Relaxed point defects in ZrP (Fm-3m)

Each is one defect in a periodic cell, named by the atoms that it adds and removes. Nearby atoms may have rearranged, and its site needn't be the most stable one. Unless it was free, the lattice is the bulk crystal's, which may come from another functional.

One interstitial H atom (HP4Zr4), relaxed in r2SCAN with the lattice free:
9
Lattice="0 0 -5.3222 5.3222 0 0 5.3222 -5.3222 -5.3222" pbc="T T T"
Zr 7.944 -5.16 -7.874
Zr 5.487 -2.703 -7.874
H 6.716 -3.931 -6.646
Zr 5.487 -5.16 -5.417
Zr 7.944 -2.703 -5.417
P 5.29 -2.505 -5.219
P 2.819 -0.035 -5.219
P 2.819 -2.505 -2.749
P 5.29 -0.035 -2.749
